Relaxed surfaces of CsHf4N5O (R-3m)

Miller indices refer to the conventional cell with roughly a = 6.5 Å, c = 28.5 Å. A slab's termination, or an adsorbate's site, needn't be the most stable one. Unless it was free, the lattice is the bulk crystal's, which may come from another functional.

A (0001) slab (4 Cs, 16 Hf, 20 N and 4 O atoms), relaxed in r2SCAN+rVV10:
44
Lattice="6.4727 0 0 -3.2363 5.6055 0 0 0 36.0921" pbc="T T F"
Cs 0 0 8.426
N 1.583 0.914 10.753
N 4.889 0.914 10.753
O 0 3.737 10.819
N 3.236 3.777 10.753
Hf 3.236 1.868 11.603
Hf 0 1.845 11.693
Hf -1.639 4.683 11.693
Hf 1.639 4.683 11.693
N 0 0 13.104
N 3.236 0.003 13.087
N 1.621 2.801 13.087
N 4.852 2.801 13.087
Hf 1.595 0.921 14.514
Hf 4.878 0.921 14.514
Hf 0 3.737 14.503
Hf 3.236 3.764 14.514
N 0 1.853 15.428
O 3.236 1.868 15.379
N -1.631 4.679 15.428
N 1.631 4.679 15.428
Cs 0 0 17.99
Cs 0 3.737 18.102
N 0 1.884 20.664
O 3.236 1.868 20.713
N -1.605 4.664 20.664
N 1.605 4.664 20.664
Hf 0 0 21.589
Hf -1.595 2.816 21.578
Hf 1.595 2.816 21.578
Hf 0 5.579 21.578
N 1.621 0.936 23.005
N 4.852 0.936 23.005
N 0 3.737 22.988
N 3.236 3.734 23.005
Hf 0 1.892 24.399
Hf -1.598 4.659 24.399
Hf 1.598 4.659 24.399
Hf 3.236 1.868 24.489
O 0 0 25.273
N -1.583 2.823 25.339
N 1.583 2.823 25.339
N 0 5.565 25.339
Cs 0 3.737 27.666

A (01-12) slab (4 Cs, 16 Hf, 20 N and 4 O atoms), relaxed in r2SCAN+rVV10 with the first 17 atoms held:
44
Lattice="6.4727 0 0 0 10.5901 0 0 0 26.1193" pbc="T T F"
Hf 0 1.993 11.375
Hf 3.236 2.023 11.355
N 1.618 0.35 11.754
N 4.854 0.35 11.754
Hf 3.236 9.297 12.132
Hf 0 9.267 12.153
Cs 0 5.365 12.646
N 1.605 8.091 12.684
N 4.868 8.091 12.684
O 3.236 2.161 13.435
N 0 2.202 13.467
Hf 1.593 1.019 14.018
Hf 4.88 1.019 14.018
N 0 9.951 14.376
N 3.236 9.951 14.376
Hf 1.593 8.293 14.733
Hf 4.88 8.293 14.733
O 0 3.824 8.091
N 3.236 3.906 8.156
Hf 1.64 2.935 8.736
Hf 4.832 2.935 8.736
N 0 1.138 9.204
N 3.236 1.203 9.232
Hf 1.651 10.399 9.693
Hf 4.821 10.399 9.693
O 0 9.115 10.107
N 3.236 9.115 10.069
Cs 3.236 6.074 10.167
N 1.622 3.156 10.793
N 4.851 3.156 10.793
N 0 7.118 15.275
O 3.236 7.16 15.285
N 1.608 1.203 16.05
N 4.865 1.203 16.05
Cs 0 3.937 16.207
Hf 3.236 10.499 16.431
Hf 0 10.482 16.469
N 1.62 9.066 16.894
N 4.852 9.066 16.894
Hf 0 7.269 17.363
Hf 3.236 7.295 17.355
N 1.646 6.253 17.93
N 4.827 6.253 17.93
Cs 3.236 3.987 18.8

A (01-15) slab (6 Cs, 24 Hf, 30 N and 6 O atoms), relaxed in r2SCAN+rVV10 with the first 26 atoms held:
66
Lattice="6.4727 0 0 3.2363 13.6186 0 0 0 28.2081" pbc="T T F"
Cs 3.236 10.535 11.861
N 6.473 0.152 12.322
Hf 1.593 1.456 12.269
Hf 4.88 1.456 12.269
O 3.236 0.177 12.367
N 3.236 3.124 12.577
N 6.473 3.124 12.577
O 3.236 6.07 12.787
N 6.473 6.095 12.832
Hf 1.593 4.791 12.885
Hf 4.88 4.791 12.885
Cs 6.473 9.33 13.293
Hf 6.473 13.122 14.34
Hf 3.236 13.157 14.333
N 4.868 11.832 14.378
N 8.077 11.832 14.378
N 1.618 1.201 14.616
N 4.854 1.201 14.616
Hf 3.236 2.863 14.9
Hf 6.473 2.899 14.892
N 1.605 4.189 14.854
N 4.868 4.189 14.854
Cs 6.473 6.69 15.94
Hf 4.88 11.229 16.347
Hf 8.065 11.229 16.347
N 6.473 9.925 16.4
N 3.236 4.109 8.267
O 6.473 4.1 8.322
Hf 1.653 5.412 8.481
Hf 4.819 5.412 8.481
N 6.473 6.889 8.583
N 3.236 6.952 8.623
O 6.473 9.781 8.555
N 3.236 9.9 8.781
Hf 4.824 8.71 8.852
Hf 8.121 8.71 8.852
Cs 3.236 13.107 8.913
Hf 3.236 3.288 10.174
Hf 6.473 3.308 10.236
N 1.59 2.049 10.301
N 4.882 2.049 10.301
N 1.624 5.082 10.521
N 4.849 5.082 10.521
N 4.853 8.116 10.827
N 8.093 8.116 10.827
Hf 6.473 6.805 10.867
Hf 3.236 6.861 10.882
O 3.236 9.975 16.404
N 3.236 12.934 16.699
N 6.473 12.925 16.674
N 3.236 2.295 16.942
O 6.473 2.261 16.874
Hf 1.649 1.01 16.997
Hf 4.824 1.01 16.997
Cs 3.236 5.648 17.729
N 4.83 8.1 18.435
N 8.116 8.1 18.435
Hf 3.236 9.278 18.371
Hf 6.473 9.257 18.37
N 4.847 11.12 18.634
N 8.098 11.12 18.634
Hf 3.236 12.63 18.772
Hf 6.473 12.57 18.78
N 1.644 0.359 18.94
N 4.829 0.359 18.94
Cs 3.236 2.53 20.132

A (12-35) slab (12 Cs, 48 Hf, 60 N and 12 O atoms), relaxed in r2SCAN+rVV10 with the first 50 atoms held:
132
Lattice="10.5901 0 0 1.978 17.0104 0 0 0 29.4717" pbc="T T F"
N 3.199 0.849 12.409
O 4.139 9.37 12.403
Hf 4.001 16.169 12.42
Hf 2.997 7.627 12.452
Cs 7.343 12.692 12.651
Hf 10.271 7.406 13.132
N 9.088 5.721 13.165
N 10.069 14.207 13.182
Hf 11.275 15.929 13.16
N 0.35 0.575 13.299
N 1.339 9.08 13.299
Hf 1.993 2.231 13.437
N 3.199 3.954 13.415
N 4.18 12.439 13.432
Hf 2.997 10.754 13.465
Cs 5.925 5.468 13.946
Hf 10.271 10.534 14.146
N 8.091 0.301 14.188
Hf 9.267 1.991 14.177
O 9.129 8.79 14.194
N 10.94 3.654 14.297
N 11.929 12.159 14.297
Hf 2.023 5.316 14.416
N 3.199 7.006 14.405
Hf 2.997 13.784 14.448
O 4.139 15.528 14.399
Cs 5.365 1.839 14.647
Hf 10.271 13.564 15.128
N 8.091 3.354 15.178
Hf 9.297 5.076 15.156
N 9.088 11.879 15.161
N 10.94 6.732 15.294
N 11.929 15.238 15.294
N 2.202 1.586 15.428
Hf 1.993 8.388 15.433
N 3.199 10.111 15.411
Hf 2.997 16.911 15.461
Cs 5.925 11.626 15.942
Hf 10.271 16.691 16.141
N 8.091 6.458 16.184
Hf 9.267 8.149 16.173
O 9.129 14.947 16.19
N 9.951 1.306 16.292
N 10.94 9.811 16.292
Hf 1.019 2.931 16.443
O 2.161 4.675 16.395
Hf 2.023 11.473 16.412
N 3.199 13.164 16.4
Cs 5.365 7.996 16.643
Hf 8.293 2.711 17.123
Cs 6.583 10.785 8.045
Hf 0.817 0.665 8.42
N 2.135 2.126 8.539
N 2.852 15.494 8.484
N 10.064 1.914 9.226
N 4.812 8.689 9.187
Hf 0.922 3.598 9.369
N 2.235 5.399 9.447
N 6.074 16.964 9.395
Hf 3.662 7.064 9.547
Hf 4.741 15.558 9.457
Cs 7.231 3.227 9.694
N 10.05 4.968 10.204
O 11.031 13.619 10.218
Hf 12.21 15.185 10.203
Hf 3.194 1.472 10.322
Hf 11.268 6.6 10.346
N 5.021 11.67 10.331
N 1.366 0.019 10.44
N 2.247 8.298 10.422
Hf 3.908 10.025 10.423
O 4.346 3.148 10.652
Hf 10.28 1.22 11.159
N 10.074 8.094 11.205
N 11.081 16.572 11.156
N 1.369 3.049 11.316
N 5.012 14.735 11.275
Hf 3.158 4.506 11.41
N 4.226 6.375 11.355
Cs 7.059 8.239 11.446
Hf 11.35 9.726 11.354
N 2.286 11.338 11.391
Hf 3.962 12.94 11.468
Cs 8.006 16.285 11.557
Hf 11.22 12.849 12.044
Hf 10.234 4.37 12.149
O 9.103 2.637 12.192
N 10.057 11.103 12.175
N 2.282 14.478 12.202
N 1.293 6.059 12.319
Hf 9.199 11.218 17.129
N 8.036 9.464 17.221
N 7.156 0.974 17.259
N 10.879 12.896 17.311
N 9.955 4.356 17.361
N 2.282 7.751 17.439
Hf 2.074 14.546 17.425
N 3.261 16.227 17.369
Hf 1.078 6.122 17.505
Cs 4.015 0.77 18.035
O 7.208 4.184 18.056
Hf 8.318 5.779 18.085
N 10.117 7.488 18.106
Hf 9.075 14.307 18.127
N 7.951 12.624 18.152
N 1.294 2.365 18.42
O 2.108 10.887 18.4
N 11.035 16.021 18.373
Hf 0.187 0.563 18.517
Hf 11.587 9.123 18.515
N 9.912 10.599 19.139
N 9.137 1.979 19.153
Hf 10.539 3.531 19.216
Hf 8.387 9.046 19.194
Hf 11.367 12.309 19.231
N 8.108 15.737 19.227
Hf 7.691 0.344 19.26
N 2.145 13.8 19.375
Cs 5.116 14.131 19.462
N 0.883 5.389 19.554
N 8.223 6.993 19.806
Hf 8.201 12.034 20.128
N 9.928 13.62 20.107
Hf 10.329 6.899 20.206
O 7.252 10.238 20.206
O 2.498 16.685 20.246
Hf 11.661 15.327 20.324
N 11.547 8.395 20.387
Cs 3.658 7.079 20.457
Hf 8.587 14.951 21.023
N 10.104 16.424 21.099
N 7.368 13.376 21.288

A (01-18) slab (8 Cs, 32 Hf, 40 N and 8 O atoms), relaxed in r2SCAN+rVV10 with the first 42 atoms held:
88
Lattice="6.4727 0 0 0 17.934 0 0 0 30.7453" pbc="T T F"
N 1.632 3.021 12.913
N 4.841 3.021 12.913
Hf 1.593 9.766 12.955
Hf 4.88 9.766 12.955
O 3.236 11.034 13.15
Hf 0 4.322 13.17
Hf 3.236 4.286 13.169
N 0 11.048 13.2
Cs 3.236 15.593 13.264
N 1.618 5.876 13.824
N 4.854 5.876 13.824
N 3.236 0.704 14.448
Cs 0 14.094 14.384
O 0 0.719 14.498
Hf 3.236 7.431 14.478
Hf 0 7.467 14.479
Hf 1.644 1.986 14.693
Hf 4.829 1.986 14.693
N 1.605 8.731 14.735
N 4.868 8.731 14.735
N 0 3.54 15.373
N 3.236 3.54 15.373
N 1.605 16.283 16.01
N 4.868 16.283 16.01
Hf 1.644 5.094 16.052
Hf 4.829 5.094 16.052
O 0 6.361 16.247
N 3.236 6.376 16.297
Hf 0 17.547 16.266
Hf 3.236 17.583 16.267
Cs 0 10.92 16.361
N 1.618 1.204 16.921
N 4.854 1.204 16.921
Cs 3.236 9.421 17.481
N 0 13.966 17.545
Hf 0 2.758 17.575
Hf 3.236 2.795 17.576
O 3.236 13.981 17.595
N 1.632 4.059 17.833
N 4.841 4.059 17.833
Hf 1.593 15.248 17.79
Hf 4.88 15.248 17.79
Cs 0 5.682 8.305
N 1.594 7.681 9.812
N 4.879 7.681 9.812
Hf 0 9.02 10.278
Hf 3.236 8.969 10.278
N 1.623 10.402 10.75
N 4.849 10.402 10.75
Cs 3.236 1.119 11.278
N 0 5.36 11.329
O 3.236 5.36 11.387
Hf 0 12.166 11.445
Hf 3.236 12.181 11.434
Hf 1.589 6.615 11.56
Hf 4.883 6.615 11.56
N 1.631 13.316 11.676
N 4.842 13.316 11.676
N 3.236 8.197 12.231
N 0 8.2 12.257
N 0 16.769 18.475
N 3.236 16.773 18.489
N 1.621 11.54 19.044
N 4.852 11.54 19.044
Hf 1.595 0.419 19.125
Hf 4.878 0.419 19.125
O 3.236 1.665 19.337
Hf 0 12.826 19.294
Hf 3.236 12.777 19.27
N 0 1.662 19.385
Cs 3.236 6.242 19.617
N 1.624 14.423 20.028
N 4.849 14.423 20.028
N 3.236 9.339 20.647
Hf 0 16.076 20.691
Hf 1.649 10.516 20.834
Hf 4.824 10.516 20.834
Hf 3.236 16.1 20.77
O 0 9.403 20.895
N 1.583 17.333 20.933
N 4.89 17.333 20.933
N 0 12.226 21.51
N 3.236 12.174 21.455
Hf 1.653 13.642 21.938
Hf 4.819 13.642 21.938
Cs 0 1.525 22.416
O 0 14.884 22.39
N 3.236 14.865 22.446

A (12-35) slab (12 Cs, 48 Hf, 60 N and 12 O atoms), relaxed in r2SCAN+rVV10 with the first 49 atoms held:
132
Lattice="10.5901 0 0 1.978 17.0104 0 0 0 28.155" pbc="T T F"
Cs 7.903 4.007 11.982
Hf 0.655 0.53 12.213
O 11.107 7.329 12.23
Hf 1.659 9.072 12.181
N 12.047 15.85 12.224
N 2.328 2.192 12.332
N 3.317 10.697 12.332
N 5.177 5.545 12.441
O 6.117 14.066 12.435
Hf 4.001 3.855 12.452
Hf 4.975 12.323 12.483
Cs 7.343 0.378 12.683
N 10.069 1.892 13.214
Hf 0.685 3.615 13.192
N 11.066 10.417 13.197
Hf 1.659 12.102 13.164
N 2.328 5.271 13.33
N 3.317 13.776 13.33
N 5.177 8.649 13.447
N 4.18 0.125 13.464
Hf 3.971 6.927 13.469
Hf 4.975 15.45 13.497
Cs 7.903 10.164 13.978
N 10.069 4.997 14.22
Hf 11.245 6.687 14.209
O 11.107 13.486 14.226
Hf 12.249 15.23 14.177
N 2.328 8.35 14.328
N 3.317 16.855 14.328
O 4.139 3.213 14.431
Hf 4.001 10.012 14.448
N 5.177 11.702 14.436
Hf 2.997 1.47 14.479
Cs 7.343 6.535 14.679
Hf 10.271 1.249 15.159
N 10.069 8.05 15.21
Hf 11.275 9.772 15.187
N 11.066 16.574 15.193
N 1.339 2.923 15.326
N 2.328 11.428 15.326
N 5.177 14.807 15.443
Hf 2.997 4.597 15.493
N 4.18 6.282 15.459
Hf 3.971 13.084 15.465
Cs 7.903 16.321 15.974
O 9.129 2.633 16.221
Hf 10.271 4.376 16.173
N 10.069 11.154 16.216
Hf 11.245 12.844 16.205
O 5.811 1.706 8.243
N 1.613 3.677 8.185
O 2.624 12.208 8.241
Cs 9.276 4.604 8.348
Hf 2.688 5.342 8.385
N 4.191 6.977 8.45
N 6.958 10.088 8.376
Hf 3.78 13.834 8.451
N 5.212 15.499 8.471
Hf 4.674 0.1 8.619
Hf 5.617 8.663 8.562
Cs 10.128 13.487 8.9
N 1.41 6.583 9.248
N 2.494 15.072 9.225
N 3.268 1.317 9.457
Hf 5.08 3.068 9.507
N 6.226 4.687 9.543
Hf 2.694 8.234 9.451
N 4.261 9.853 9.453
Hf 6.188 11.537 9.547
N 7.27 13.209 9.535
Hf 3.726 16.72 9.458
Hf 1.711 2.909 10.006
Hf 2.664 11.37 10.067
O 0.516 1.178 10.212
Cs 9.093 9.064 10.236
N 1.465 9.693 10.206
N 3.343 4.561 10.274
N 4.393 13.066 10.258
Hf 5.093 6.064 10.377
O 6.136 7.921 10.377
Hf 6.198 14.582 10.381
N 7.186 16.449 10.383
N 11.074 4.215 11.175
Hf 1.597 5.878 11.213
N 1.524 12.717 11.198
Hf 2.585 14.441 11.263
N 5.195 2.487 11.444
N 3.254 7.648 11.359
N 4.248 16.167 11.37
Hf 3.986 0.784 11.525
Hf 4.971 9.302 11.539
N 6.192 10.941 11.513
N 1.384 5.976 16.299
N 2.378 14.466 16.318
N 3.184 0.862 16.442
Hf 3.049 7.654 16.419
O 4.126 9.395 16.446
Hf 4.044 16.198 16.393
Cs 7.282 12.764 16.967
N 9.067 5.722 17.259
Hf 10.158 7.521 17.254
N 10.061 14.206 17.283
Hf 11.131 16.056 17.287
N 0.325 0.53 17.418
N 1.324 9.031 17.413
N 3.21 3.951 17.461
N 4.187 12.437 17.485
Hf 2.003 2.219 17.642
Hf 2.948 10.764 17.679
Cs 5.919 5.216 18.025
N 8.011 0.431 18.13
O 9.045 8.926 18.096
Hf 9.109 2.085 18.194
N 10.963 3.775 18.204
Hf 1.944 5.354 18.247
Hf 10.189 10.598 18.158
N 11.953 12.265 18.206
Hf 2.906 13.843 18.222
N 3.254 6.991 18.39
O 4.188 15.518 18.391
Hf 9.576 4.998 19.072
Hf 10.529 13.513 19.087
N 11.051 6.653 19.221
N 8.26 3.486 19.317
Hf 2.014 8.274 19.256
Cs 6.251 9.754 19.262
N 9.281 11.947 19.276
N 12.085 15.108 19.264
Hf 2.94 16.811 19.251
N 2.092 1.393 19.474
Cs 5.398 1.448 19.453
N 3.121 9.921 19.459

A (12-38) slab (12 Cs, 48 Hf, 60 N and 12 O atoms), relaxed in r2SCAN+rVV10 with the first 46 atoms held:
132
Lattice="12.4115 0 0 5.6605 15.7382 0 0 0 27.4231" pbc="T T F"
N 10.178 7.694 11.871
N 6.803 15.563 11.871
Cs 13.613 13.826 12.204
Hf 1.701 2.061 12.26
O 7.79 6.003 12.272
Hf 10.736 9.95 12.289
N 16.777 13.863 12.257
Hf 11.282 0.171 12.417
N 1.878 4.15 12.413
Hf 7.907 8.082 12.387
N 10.914 11.997 12.428
N 11.866 2.428 12.791
N 8.491 10.297 12.791
N 9.442 0.706 13.17
Hf 12.45 4.686 13.166
N 6.067 8.598 13.155
Hf 9.075 12.513 13.195
Hf 9.62 2.796 13.323
N 12.616 6.732 13.325
Hf 6.246 10.644 13.293
O 9.192 14.591 13.311
Cs 3.368 6.769 13.379
N 10.178 5.032 13.712
N 6.803 12.901 13.712
Cs 4.577 3.295 14.044
N 7.741 3.332 14.098
Hf 10.737 7.268 14.1
O 4.414 11.211 14.112
Hf 7.36 15.157 14.13
Hf 16.943 13.289 14.228
N 1.878 1.466 14.269
Hf 7.907 5.378 14.257
N 10.914 9.357 14.253
N 8.491 7.635 14.632
N 17.527 15.504 14.632
Hf 12.45 1.981 15.036
N 6.067 5.913 15.01
Hf 9.075 9.893 15.007
N 15.103 13.805 14.995
Hf 9.621 0.113 15.134
O 12.567 4.06 15.151
Hf 6.245 8.003 15.163
N 9.241 11.939 15.166
Cs 12.404 11.976 15.219
N 10.178 2.37 15.552
N 6.803 10.239 15.552
Cs 7.877 3.73 8.358
N 13.41 5.406 8.392
N 10.86 3.497 8.641
O 7.755 11.477 8.6
Hf 10.455 15.385 8.554
N 5.158 1.479 8.716
Hf 13.805 7.423 8.695
N 14.216 9.431 8.658
Hf 11.386 5.384 8.831
Cs 15.634 12.193 8.913
Hf 7.807 13.398 8.972
N 8.464 15.543 9.086
N 11.853 7.823 9.26
N 9.455 6.101 9.499
N 6.032 13.949 9.486
Hf 3.397 2.165 9.612
Hf 12.56 10.037 9.566
N 12.588 12.06 9.647
O 3.553 4.097 9.741
Hf 9.764 8.087 9.837
Hf 0.699 0.278 9.874
N 1.21 2.322 10.072
N 10.195 10.35 10.149
Cs 4.667 8.607 10.185
Hf 1.743 4.755 10.263
N 10.861 14.656 10.34
O 11.206 0.73 10.402
Hf 11.241 2.854 10.431
N 7.808 8.64 10.397
Hf 7.979 10.66 10.442
Hf 10.842 12.442 10.438
N 14.312 6.864 10.584
N 11.831 5.053 10.937
N 8.434 13.013 10.897
N 9.398 3.358 11.335
N 6.084 11.205 11.326
Cs 6.825 1.594 11.385
Hf 9.602 5.384 11.412
Hf 12.502 7.333 11.413
Hf 9.14 15.193 11.359
N 3.635 1.488 11.5
Hf 6.158 13.226 11.523
O 12.625 9.41 11.55
O 7.741 0.739 15.916
Hf 10.792 4.722 15.931
N 4.299 8.492 15.884
Hf 7.889 2.796 16.047
Cs 13.55 8.463 15.979
Hf 4.417 10.537 16.02
Hf 7.421 12.539 15.984
N 10.917 6.713 16.114
N 7.553 14.604 16.082
N 8.545 4.956 16.5
N 5.154 12.869 16.487
N 15.046 11.06 16.837
Hf 5.686 15.1 16.941
N 12.565 1.444 17.023
Hf 6.215 5.497 16.976
Hf 9.044 7.222 17.041
O 9.128 9.3 17.02
N 6.152 3.345 17.106
Cs 3.25 1.457 17.229
Hf 15.191 13.228 17.184
N 6.807 7.615 17.274
N 15.766 15.577 17.334
Hf 10.671 1.906 17.555
Hf 7.164 9.851 17.579
N 13.338 13.816 17.668
Hf 13.551 15.73 17.819
N 10.977 4.013 17.908
O 4.548 5.918 17.882
Hf 4.443 7.946 17.863
N 7.526 11.806 17.932
N 5.104 10.14 18.146
N 8.524 2.382 18.381
Cs 10.29 13.502 18.365
Hf 9.196 4.536 18.503
Hf 5.575 12.498 18.522
N 6.131 0.724 18.682
Hf 15.51 10.53 18.719
O 6.051 14.402 18.733
N 15.175 8.512 18.752
Hf 6.57 2.543 18.886
N 9.296 6.462 18.863
N 16.012 12.514 19.048
Cs 12.558 6.567 19.099
